Relaxed structures from a DFT study of interstitial O near the interface of amorphous Al2O3 on amorphous InGaZn4O7

They can include metastable forms and reference structures, such as a clean host or a free molecule. Learned potentials proposed many of the starting structures, and made any amorphous part.

A periodic cell (Al52Ga11In11O156Zn44), relaxed in r2SCAN:
274
Lattice="11 0 0 0 11 0 0 0 25.5228" pbc="T T T"
Al 3.606 1.385 0.016
Zn 3.514 4.405 0.026
Zn 0.549 1.357 0.215
O 5.479 3.913 0.169
O 8.534 7.746 0.178
Al 10.667 4.587 0.35
Zn 2.209 7.013 0.444
Zn 10.49 7.912 0.436
Zn 5.071 8.654 0.407
Ga 6.63 0.507 0.526
O 6.981 9.734 0.597
In 7.54 5.814 0.678
O 3.199 8.887 0.823
Zn 8.602 2.322 1.437
O 2.97 5.6 1.441
O 5.995 7.195 1.439
O 3.916 1.901 1.684
O 10.408 1.565 1.842
O 6.85 1.38 2.131
O 7.731 3.994 2.081
O 10.832 4.475 2.145
O 0.873 7.603 2.102
In 7.734 8.452 2.131
In 5.669 3.203 2.276
Zn 4.442 6.514 2.386
Zn 1.338 5.689 2.597
O 8.693 6.609 2.581
Zn 2.353 8.914 2.661
Zn 10.71 10.901 2.805
Ga 3.036 0.964 3.041
O 9.529 9.369 2.958
O 1.658 10.696 3.03
Zn 0.324 2.78 3.172
O 4.855 4.881 3.337
Zn 10.471 7.682 3.529
In 8.937 4.821 3.648
O 3.788 7.905 3.629
O 6.94 9.584 3.663
Zn 6.304 0.618 3.849
O 2.152 2.441 3.806
O 4.392 10.988 3.799
O 5.455 2.51 4.396
Zn 5.249 8.957 4.447
O 1.942 5.459 4.457
Ga 8.641 10.018 4.61
O 10.194 3.366 4.715
In 3.421 3.84 4.686
O 10.276 0.167 4.8
Zn 5.73 5.76 4.843
O 0.921 8.376 4.84
O 9.952 6.302 5.051
Zn 2.598 7.293 5.08
Zn 1.008 10.322 5.245
O 7.556 5.016 5.28
O 7.659 0.443 5.354
O 6.354 7.392 5.574
Zn 4.309 0.564 5.673
In 0.375 4.818 5.762
O 8.923 8.642 5.806
Zn 9.438 1.58 5.915
Ga 8.129 6.863 5.92
O 4.649 4.666 6.107
O 2.46 0.261 6.16
In 6.454 3.243 6.182
O 5.035 9.771 6.205
In 10.758 7.946 6.603
O 1.849 3.583 6.661
O 3.279 7.718 6.827
Zn 6.635 10.801 6.906
O 5.408 1.466 7.039
Zn 1.541 1.653 7.019
O 8.214 2.477 7.139
Zn 5.375 8.16 7.249
O 0.591 6.165 7.431
O 0.801 9.518 7.415
Zn 2.88 9.611 7.365
O 10.727 1.488 7.588
O 8.751 6.884 7.737
Zn 4.697 5.122 7.988
O 6.264 4.038 8.215
Zn 2.369 6.787 8.217
O 6.755 9.598 8.408
Zn 9.729 2.869 8.54
Ga 1.998 3.83 8.525
O 5.612 6.759 8.538
Zn 4.255 1.183 8.575
Zn 0.082 10.839 8.621
Zn 7.016 2.348 8.784
O 2.582 2.113 8.892
Zn 7.318 5.618 8.853
Zn 10.261 5.72 8.941
O 3.868 10.297 8.914
O 3.135 5.118 9.135
In 8.346 8.501 9.156
O 8.812 4.466 9.344
O 0.416 4.007 9.412
O 9.54 10.128 9.657
O 2.382 7.713 9.845
O 5.715 1.387 9.927
O 8.585 2.036 10.067
Zn 5.7 10.22 10.064
O 10.451 7.135 10.247
O 1.176 10.961 10.25
O 7.541 7.059 10.422
Zn 5.533 7.27 10.397
In 2.855 9.598 10.672
Ga 8.578 0.354 10.785
In 2.161 1.688 10.979
Ga 1.1 7.24 11.042
Ga 8.446 3.674 11.104
Zn 3.484 5.106 11.218
O 4.773 8.833 11.241
O 6.625 3.897 11.339
O 7.21 10.313 11.303
Ga 5.431 2.468 11.38
Zn 0.424 4.396 11.376
Zn 10.794 9.953 11.387
O 3.727 3.184 11.521
Zn 8.993 6.928 11.73
O 3.512 0.305 11.787
O 9.623 4.934 11.847
O 4.955 6.131 11.945
O 1.212 8.792 12.02
O 0.718 2.647 12.139
O 1.72 5.757 12.051
O 9.774 0.389 12.169
O 9.415 8.632 12.624
Zn 6.493 5.3 12.762
O 8.48 2.647 12.888
Zn 4.751 7.841 12.976
Zn 7.76 9.579 13.007
O 5.652 1.611 13.115
Ga 10.189 1.945 13.095
Al 4.126 0.527 13.397
O 8.021 6.227 13.61
Zn 0.023 8.537 13.659
Zn 9.676 5.267 13.809
O 3.039 7.508 13.889
Zn 4.307 3.257 14.009
Al 2.03 6.054 14.039
Ga 7.125 2.412 14.109
Zn 1.553 2.697 14.139
O 6.363 8.342 14.069
O 3.177 1.665 14.237
O 2.722 4.412 14.246
O 6.187 4.061 14.306
O 0.26 6.657 14.262
O 4.233 9.984 14.321
O 0.188 1.249 14.411
O 10.598 3.76 14.413
O 7.225 10.654 14.583
O 1.244 9.595 14.755
Al 2.866 8.915 14.93
Al 7.565 7.316 14.961
Al 5.801 9.771 15.23
Al 0.37 10.947 15.486
O 7.839 1.897 15.761
O 9.014 7.833 15.855
O 9.717 10.419 15.937
Al 8.134 0.182 15.971
Al 5.897 4.777 16.023
O 4.323 5.65 16.034
O 4.609 3.21 16.112
Al 10.814 3.801 16.133
O 1.849 5.983 16.057
Al 0.226 6.716 16.086
Al 3.001 4.359 16.166
O 6.736 6.394 16.175
O 1.52 3.202 16.29
O 5.362 0.164 16.53
O 10.133 5.438 16.619
O 3.162 8.429 16.586
O 6.338 8.897 16.679
O 7.426 4.176 16.929
O 1.016 0.389 16.975
Al 9.722 8.973 16.969
Al 4.879 1.775 17.085
O 0.332 8.22 17.053
O 9.897 2.911 17.271
Al 3.421 6.443 17.41
Al 1.651 1.868 17.488
Al 8.003 2.566 17.508
Al 8.573 5.361 17.557
O 7.745 10.995 17.717
Al 6.363 7.439 17.752
Al 1.919 8.7 17.823
O 3.341 1.506 17.922
O 3.105 4.629 17.965
Al 6.093 10.233 17.961
O 6.201 2.349 18.179
O 4.943 6.589 18.433
O 7.723 6.58 18.511
O 2.329 7.194 18.629
O 9.516 9.475 18.667
O 2.249 10.049 18.878
O 1.155 2.617 18.982
O 8.8 1.913 19.07
Al 10.241 3.102 19.131
O 9.107 4.582 19.127
O 5.99 8.816 19.067
Al 8.949 0.162 19.235
O 5.128 0.142 19.332
Al 3.363 0.359 19.277
Al 2.567 3.972 19.495
O 0.835 4.703 19.545
Al 5.8 3.075 19.709
O 6.388 4.707 20.048
Al 8.107 5.678 20.14
Al 5.085 5.913 20.053
Al 9.98 8.574 20.098
O 4.003 3.018 20.151
O 0.71 8.512 20.198
O 10.673 0.285 20.29
O 0.532 5.918 20.351
Al 2.005 7.14 20.373
O 9.109 7.159 20.448
Al 1.181 10.222 20.444
O 3.422 5.544 20.568
Al 5.066 8.632 20.561
O 7.797 10.799 20.576
O 2.491 0.433 20.825
Al 6.144 0.313 20.855
O 10.43 3.039 20.981
O 3.335 8.355 20.991
O 6.016 2.052 21.147
O 5.812 7.11 21.174
Al 0.413 4.431 21.4
Al 10.728 1.457 21.691
O 9.561 9.238 21.708
O 5.337 9.962 21.67
Al 4.41 2.576 21.87
O 2.046 3.89 21.948
O 8.398 5.558 22.013
O 1.859 6.731 22.182
Al 9.006 7.318 22.201
Al 8.415 10.5 22.271
O 0.961 10.119 22.41
Al 3.216 5.344 22.471
Al 2.363 0.345 22.611
O 9.24 1.135 22.58
O 4.015 1.132 22.785
O 4.689 4.081 22.791
Al 3 8.084 22.796
O 1.087 1.665 22.911
O 6.842 0.319 23.027
O 10.751 4.809 23.024
O 7.606 7.961 23.001
Al 5.964 7.208 23.077
O 4.211 6.802 23.155
O 10.431 7.501 23.281
O 7.518 3.388 23.409
Al 8.922 4.597 23.363
Al 10.611 9.33 23.389
Al 5.084 10.555 23.401
O 3.274 9.85 23.506
Al 7.889 1.674 23.577
Al 1.596 3.307 23.724
Al 0.819 6.376 23.681
O 8.951 9.946 23.944
Al 6.005 4.232 24.006
O 2.25 5.095 24.067
O 5.736 8.855 24.117
O 6.547 5.879 24.197
O 1.959 7.876 24.282
Al 7.676 8.889 24.57
O 3.006 2.757 24.695
Al 2.115 9.586 25.032
O 5.038 0.425 25.099
O 0.394 3.173 25.117
O 0.29 9.539 25.113
O 9.045 4.727 25.153
O 8 1.492 25.302
O 0.326 6.158 25.445
O 2.163 0.35 25.47

A periodic cell (Al52Ga11In11O156Zn44), relaxed in r2SCAN:
274
Lattice="11 0 0 0 11 0 0 0 25.5228" pbc="T T T"
Al 3.606 1.385 0.017
Zn 3.513 4.405 0.026
Zn 0.549 1.357 0.215
O 5.479 3.913 0.169
O 8.534 7.745 0.177
Al 10.666 4.587 0.351
Zn 2.207 7.014 0.445
Zn 10.49 7.912 0.437
Zn 5.071 8.653 0.406
Ga 6.629 0.506 0.526
O 6.98 9.733 0.596
In 7.54 5.813 0.679
O 3.199 8.886 0.822
Zn 8.602 2.321 1.438
O 2.969 5.599 1.441
O 5.995 7.195 1.439
O 3.916 1.901 1.684
O 10.408 1.565 1.841
O 6.85 1.38 2.13
O 7.732 3.993 2.08
O 10.831 4.475 2.147
O 0.873 7.603 2.102
In 7.735 8.452 2.13
In 5.669 3.203 2.275
Zn 4.442 6.514 2.386
Zn 1.338 5.689 2.598
O 8.692 6.609 2.581
Zn 2.354 8.914 2.662
Zn 10.711 10.9 2.804
Ga 3.036 0.964 3.041
O 9.53 9.368 2.956
O 1.659 10.696 3.03
Zn 0.324 2.779 3.173
O 4.855 4.881 3.335
Zn 10.471 7.683 3.53
In 8.938 4.82 3.647
O 3.788 7.905 3.629
O 6.941 9.585 3.661
O 2.151 2.44 3.808
O 4.392 10.988 3.801
Zn 6.302 0.62 3.85
O 5.458 2.511 4.394
Zn 5.253 8.954 4.446
O 1.943 5.459 4.457
Ga 8.641 10.018 4.608
O 10.195 3.365 4.716
In 3.422 3.84 4.686
O 10.276 0.166 4.799
Zn 5.731 5.757 4.841
O 0.921 8.375 4.842
O 9.953 6.3 5.05
Zn 2.599 7.294 5.081
Zn 1.006 10.321 5.246
O 7.557 5.015 5.28
O 7.66 0.444 5.353
O 6.354 7.39 5.573
Zn 4.306 0.555 5.676
In 0.376 4.817 5.762
O 8.922 8.641 5.801
Zn 9.438 1.581 5.914
Ga 8.129 6.862 5.918
O 4.649 4.666 6.107
O 2.457 0.257 6.164
In 6.454 3.241 6.182
O 5.043 9.77 6.204
In 10.755 7.944 6.603
O 1.85 3.582 6.661
O 3.278 7.721 6.829
Zn 6.638 10.803 6.906
O 5.405 1.465 7.037
Zn 1.542 1.653 7.019
O 8.213 2.475 7.141
Zn 5.373 8.16 7.248
O 0.592 6.165 7.431
O 0.796 9.517 7.419
Zn 2.872 9.609 7.372
O 10.727 1.489 7.588
O 8.753 6.886 7.735
Zn 4.698 5.122 7.987
O 6.265 4.038 8.214
Zn 2.369 6.786 8.217
O 6.759 9.603 8.411
Zn 9.729 2.87 8.54
Ga 1.999 3.83 8.525
O 5.613 6.76 8.537
Zn 4.256 1.183 8.575
Zn 0.08 10.841 8.622
Zn 7.017 2.349 8.785
O 2.583 2.113 8.893
Zn 7.319 5.619 8.851
Zn 10.262 5.72 8.941
O 3.868 10.297 8.914
O 3.135 5.119 9.135
In 8.348 8.502 9.155
O 8.813 4.467 9.344
O 0.417 4.007 9.413
O 9.54 10.129 9.66
O 2.384 7.715 9.845
O 5.715 1.389 9.927
O 8.586 2.037 10.067
Zn 5.702 10.222 10.066
O 10.452 7.136 10.247
O 1.177 10.961 10.25
O 7.543 7.062 10.422
Zn 5.534 7.271 10.396
In 2.856 9.599 10.673
Ga 8.578 0.355 10.788
In 2.161 1.689 10.979
Ga 1.101 7.242 11.042
Ga 8.447 3.675 11.104
Zn 3.484 5.107 11.218
O 4.774 8.834 11.24
O 6.625 3.897 11.338
O 7.208 10.319 11.309
Ga 5.431 2.469 11.38
Zn 0.425 4.397 11.376
Zn 10.796 9.955 11.389
O 3.728 3.185 11.522
Zn 8.994 6.929 11.73
O 3.513 0.306 11.788
O 9.623 4.935 11.847
O 4.957 6.132 11.944
O 1.721 5.758 12.05
O 1.212 8.793 12.021
O 0.719 2.649 12.14
O 9.776 0.392 12.17
O 9.415 8.632 12.626
Zn 6.493 5.301 12.761
O 8.48 2.648 12.888
Zn 4.752 7.842 12.975
Zn 7.761 9.579 13.008
O 5.653 1.612 13.116
Ga 10.189 1.949 13.098
Al 4.127 0.528 13.398
O 8.021 6.228 13.61
Zn 0.024 8.536 13.66
Zn 9.677 5.269 13.808
O 3.04 7.509 13.89
Zn 4.308 3.258 14.009
Al 2.031 6.055 14.04
Ga 7.125 2.413 14.11
Zn 1.555 2.696 14.139
O 6.362 8.342 14.069
O 3.178 1.664 14.239
O 2.722 4.412 14.246
O 6.187 4.062 14.306
O 0.26 6.656 14.262
O 4.233 9.985 14.322
O 0.189 1.249 14.411
O 10.595 3.759 14.412
O 7.225 10.654 14.585
O 1.244 9.595 14.755
Al 2.866 8.915 14.93
Al 7.563 7.316 14.96
Al 5.8 9.771 15.231
Al 0.37 10.947 15.486
O 7.839 1.898 15.761
O 9.01 7.835 15.856
O 9.717 10.42 15.938
Al 8.134 0.183 15.972
Al 5.896 4.777 16.023
O 4.323 5.65 16.034
O 4.609 3.211 16.112
Al 10.813 3.801 16.133
O 1.85 5.983 16.056
Al 0.228 6.715 16.087
Al 3.001 4.359 16.167
O 6.734 6.395 16.174
O 1.52 3.202 16.29
O 5.362 0.165 16.531
O 10.134 5.439 16.619
O 3.161 8.429 16.586
O 6.335 8.897 16.68
O 7.426 4.177 16.928
O 1.017 0.388 16.975
Al 9.721 8.973 16.97
Al 4.879 1.776 17.086
O 0.332 8.22 17.052
O 9.898 2.912 17.271
Al 3.421 6.444 17.41
Al 1.651 1.868 17.488
Al 8.003 2.567 17.508
Al 8.574 5.361 17.558
O 7.745 10.994 17.718
Al 6.362 7.439 17.752
Al 1.918 8.701 17.823
O 3.341 1.506 17.923
O 3.105 4.629 17.966
Al 6.092 10.234 17.962
O 6.201 2.349 18.179
O 4.942 6.589 18.433
O 7.723 6.58 18.51
O 2.328 7.194 18.629
O 9.516 9.475 18.667
O 2.25 10.049 18.878
O 1.155 2.616 18.982
O 8.801 1.913 19.069
Al 10.241 3.102 19.131
O 9.107 4.582 19.127
O 5.991 8.816 19.068
Al 8.948 0.162 19.235
O 5.128 0.142 19.333
Al 3.363 0.36 19.278
Al 2.566 3.971 19.495
O 0.835 4.703 19.545
Al 5.8 3.075 19.709
O 6.388 4.707 20.048
Al 8.107 5.677 20.14
Al 5.084 5.913 20.053
Al 9.98 8.574 20.097
O 4.003 3.017 20.151
O 0.71 8.512 20.197
O 10.672 0.286 20.29
O 0.532 5.918 20.352
Al 2.004 7.14 20.373
O 9.108 7.159 20.448
Al 1.18 10.222 20.444
O 3.421 5.544 20.568
Al 5.065 8.632 20.561
O 7.796 10.799 20.576
O 2.491 0.433 20.825
Al 6.144 0.313 20.857
O 10.43 3.039 20.981
O 3.334 8.355 20.991
O 6.015 2.053 21.147
O 5.812 7.11 21.174
Al 0.412 4.431 21.4
Al 10.728 1.457 21.691
O 9.561 9.238 21.708
O 5.336 9.962 21.67
Al 4.41 2.576 21.87
O 2.045 3.89 21.948
O 8.398 5.557 22.013
O 1.859 6.731 22.182
Al 9.005 7.318 22.201
Al 8.415 10.5 22.27
O 0.96 10.119 22.41
Al 3.216 5.344 22.471
Al 2.362 0.345 22.612
O 9.239 1.135 22.58
O 4.014 1.132 22.785
O 4.689 4.081 22.791
Al 3 8.084 22.796
O 1.086 1.666 22.912
O 6.841 0.319 23.026
O 10.75 4.808 23.025
O 7.606 7.961 23
Al 5.963 7.207 23.077
O 4.211 6.802 23.155
O 10.431 7.5 23.281
O 7.517 3.388 23.409
Al 8.922 4.597 23.363
Al 10.611 9.33 23.389
Al 5.083 10.554 23.401
O 3.273 9.85 23.506
Al 7.889 1.674 23.577
Al 1.595 3.308 23.724
Al 0.819 6.376 23.681
O 8.951 9.946 23.944
Al 6.005 4.232 24.006
O 2.249 5.094 24.067
O 5.736 8.855 24.116
O 6.547 5.879 24.197
O 1.958 7.875 24.282
Al 7.676 8.889 24.569
O 3.005 2.757 24.695
Al 2.115 9.586 25.032
O 5.038 0.424 25.099
O 0.394 3.173 25.118
O 0.289 9.539 25.113
O 9.045 4.726 25.153
O 8 1.492 25.302
O 0.326 6.158 25.445
O 2.163 0.35 25.47

A periodic cell (Al52Ga11In11O156Zn44), relaxed in r2SCAN:
274
Lattice="11 0 0 0 11 0 0 0 25.5228" pbc="T T T"
O 2.201 0.298 0.062
Al 3.641 1.331 0.099
Zn 3.612 4.389 0.073
Zn 0.567 1.304 0.207
O 5.565 3.901 0.186
O 8.573 7.735 0.181
Al 10.691 4.568 0.363
Zn 2.264 6.936 0.356
Zn 5.098 8.626 0.387
Ga 6.671 0.488 0.526
Zn 10.528 7.891 0.456
O 7.013 9.714 0.593
In 7.571 5.798 0.666
O 3.214 8.808 0.795
Zn 8.643 2.289 1.444
O 6.022 7.187 1.434
O 3.005 5.594 1.454
O 3.988 1.862 1.747
O 10.444 1.542 1.849
O 6.899 1.353 2.135
O 7.787 3.97 2.076
O 0.872 7.593 2.095
In 7.758 8.437 2.133
O 10.859 4.468 2.155
In 5.731 3.186 2.291
Zn 4.475 6.515 2.394
Zn 1.362 5.698 2.588
O 8.705 6.59 2.575
Zn 2.368 8.881 2.635
Zn 10.742 10.883 2.816
O 9.552 9.357 2.963
Ga 3.063 0.939 3.08
O 1.691 10.662 3.067
Zn 0.348 2.769 3.175
O 4.89 4.87 3.33
Zn 10.492 7.674 3.54
O 3.807 7.901 3.63
In 8.963 4.811 3.651
O 6.964 9.574 3.663
O 2.172 2.423 3.821
O 4.424 10.969 3.838
Zn 6.33 0.61 3.859
O 5.505 2.503 4.397
O 1.964 5.455 4.451
Zn 5.269 8.958 4.451
Ga 8.662 10.011 4.61
O 10.219 3.357 4.72
In 3.444 3.84 4.667
O 10.298 0.159 4.805
Zn 5.751 5.753 4.841
O 0.939 8.366 4.852
O 9.97 6.296 5.049
Zn 2.619 7.291 5.082
Zn 1.038 10.315 5.238
O 7.577 5.013 5.281
O 7.684 0.433 5.365
O 6.369 7.385 5.574
Zn 4.332 0.543 5.707
In 0.395 4.82 5.76
O 8.939 8.634 5.804
Zn 9.455 1.577 5.915
Ga 8.143 6.858 5.921
O 4.657 4.663 6.098
O 2.474 0.26 6.177
In 6.474 3.242 6.18
O 5.073 9.762 6.219
In 10.771 7.949 6.608
O 1.86 3.586 6.67
O 3.286 7.725 6.832
Zn 6.667 10.795 6.921
Zn 1.552 1.661 7.017
O 5.429 1.464 7.054
O 8.226 2.474 7.142
Zn 5.388 8.153 7.247
O 0.6 6.168 7.434
O 0.801 9.524 7.43
Zn 2.872 9.607 7.384
O 10.74 1.503 7.59
O 8.756 6.886 7.74
Zn 4.694 5.115 7.98
O 6.267 4.043 8.201
Zn 2.375 6.797 8.221
O 6.782 9.597 8.427
Zn 9.726 2.882 8.535
Ga 1.99 3.844 8.53
O 5.602 6.756 8.536
Zn 4.253 1.2 8.578
Zn 0.078 10.854 8.622
Zn 7.01 2.356 8.783
O 2.594 2.141 8.925
Zn 7.308 5.627 8.857
Zn 10.249 5.735 8.931
O 3.868 10.313 8.914
O 3.133 5.131 9.139
In 8.38 8.501 9.176
O 8.808 4.479 9.337
O 0.407 4.026 9.411
O 9.543 10.157 9.676
O 2.34 7.754 9.833
O 5.711 1.396 9.93
O 8.582 2.053 10.065
Zn 5.699 10.228 10.055
O 10.4 7.181 10.223
O 1.174 0.001 10.252
O 7.521 7.071 10.428
Zn 5.519 7.302 10.382
In 2.844 9.628 10.67
Ga 8.562 0.377 10.788
In 2.155 1.72 11.006
Ga 1.049 7.291 11.023
Ga 8.436 3.691 11.096
Zn 3.454 5.133 11.205
O 4.754 8.856 11.236
O 6.611 3.914 11.283
O 7.193 10.34 11.309
Ga 5.452 2.46 11.395
Zn 0.401 4.414 11.37
Zn 10.8 10.04 11.404
O 3.751 3.212 11.584
Zn 8.969 6.963 11.743
O 3.5 0.325 11.797
O 9.601 4.963 11.838
O 4.92 6.164 11.919
O 1.677 5.801 12.016
O 1.175 8.833 12.017
O 0.695 2.672 12.148
O 9.736 0.429 12.194
Zn 6.473 5.327 12.684
O 9.371 8.654 12.66
O 8.435 2.686 12.897
Zn 4.701 7.859 12.965
Zn 7.75 9.653 13.018
O 5.667 1.581 13.118
Ga 10.15 1.992 13.138
Al 4.117 0.55 13.408
O 7.973 6.243 13.596
Zn 0 8.606 13.662
Zn 4.22 3.314 13.843
Zn 9.635 5.272 13.794
O 2.979 7.548 13.864
Al 1.954 6.097 13.994
Ga 7.096 2.45 14.15
Zn 1.524 2.705 14.148
O 6.296 8.368 14.071
O 3.163 1.706 14.215
O 6.068 4.077 14.18
O 2.679 4.468 14.185
O 0.175 6.697 14.205
O 0.179 1.237 14.402
O 10.533 3.744 14.405
O 4.193 10.016 14.351
O 7.232 10.629 14.636
O 1.216 9.616 14.812
Al 7.529 7.378 14.9
Al 2.837 8.924 14.944
Al 5.763 9.808 15.245
Al 0.357 10.988 15.54
O 7.865 1.896 15.774
Al 5.79 4.768 15.891
O 8.963 7.842 15.863
Al 8.127 0.195 16.022
O 4.303 5.752 15.958
O 1.752 5.984 15.965
Al 0.143 6.721 16.035
O 9.717 10.428 15.993
O 4.56 3.284 16.089
Al 10.771 3.833 16.129
Al 2.95 4.454 16.092
O 1.509 3.266 16.226
O 6.802 6.414 16.184
O 5.359 0.239 16.53
O 9.996 5.457 16.535
O 7.341 4.152 16.568
O 3.138 8.395 16.591
O 6.215 8.909 16.698
O 1.003 0.492 17.012
Al 9.7 8.963 16.987
Al 4.895 1.867 17.087
Al 8.24 5.595 17.137
O 0.302 8.186 17.065
O 9.986 2.855 17.284
Al 1.684 1.977 17.446
Al 3.493 6.505 17.401
Al 8.056 2.731 17.525
O 7.713 10.911 17.742
Al 6.352 7.537 17.836
Al 1.895 8.649 17.847
O 3.343 1.552 17.906
O 3.066 4.738 17.892
Al 6.03 10.279 17.968
O 6.222 2.458 18.184
O 5.005 6.559 18.438
O 8.375 4.325 18.536
O 7.773 6.683 18.498
O 2.398 7.183 18.637
O 9.491 9.411 18.687
O 1.211 2.844 18.907
O 2.25 10.031 18.855
O 8.86 1.827 19.053
Al 10.374 2.834 19.142
O 5.917 8.861 19.094
Al 8.908 0.087 19.231
Al 3.331 0.386 19.246
O 5.099 0.196 19.32
Al 2.531 4.142 19.432
O 9.507 4.465 19.474
Al 5.767 3.138 19.735
O 3.96 3.121 20.092
O 6.429 4.748 20.13
O 1.174 5.206 20.1
Al 8.168 5.628 20.088
Al 5.176 5.974 20.104
Al 10.015 8.504 20.084
O 0.741 8.38 20.166
O 10.706 0.191 20.267
Al 2.035 6.913 20.352
O 9.282 7.013 20.443
Al 1.22 10.114 20.43
Al 5.01 8.681 20.602
O 7.749 10.793 20.581
O 3.572 5.598 20.663
O 2.464 0.425 20.81
Al 6.106 0.373 20.861
O 10.713 2.853 20.975
O 3.288 8.352 21.009
O 5.914 2.094 21.155
O 5.838 7.206 21.205
Al 0.642 4.25 21.456
O 9.529 9.174 21.669
O 5.282 10.028 21.671
Al 10.821 1.281 21.75
Al 4.232 2.655 21.857
O 8.385 5.542 22.026
O 2.271 3.693 22.104
O 1.841 6.612 22.16
Al 9.017 7.275 22.187
Al 8.399 10.46 22.25
O 0.935 10.098 22.371
Al 3.309 5.326 22.541
Al 2.392 0.308 22.607
O 9.264 1.085 22.552
O 3.988 1.157 22.791
O 4.741 4.09 22.832
Al 2.974 8.057 22.774
O 6.853 0.321 23.026
O 1.115 1.57 23.044
O 10.816 4.758 22.957
O 7.635 7.941 23.012
Al 5.978 7.223 23.095
O 4.216 6.827 23.189
Al 8.977 4.569 23.334
O 10.437 7.464 23.272
O 7.581 3.362 23.404
Al 10.615 9.287 23.387
Al 5.087 10.586 23.407
O 3.257 9.849 23.514
Al 7.934 1.645 23.572
Al 0.816 6.329 23.661
Al 1.688 3.234 23.835
O 8.97 9.927 23.921
Al 6.072 4.21 24.003
O 2.297 5.077 24.118
O 5.758 8.87 24.102
O 6.549 5.88 24.212
O 1.931 7.862 24.235
Al 7.708 8.872 24.572
O 3.066 2.727 24.817
Al 2.127 9.562 25.041
O 5.065 0.405 25.116
O 0.425 3.149 25.15
O 9.091 4.723 25.124
O 0.303 9.534 25.1
O 8.047 1.464 25.3
O 0.35 6.133 25.434
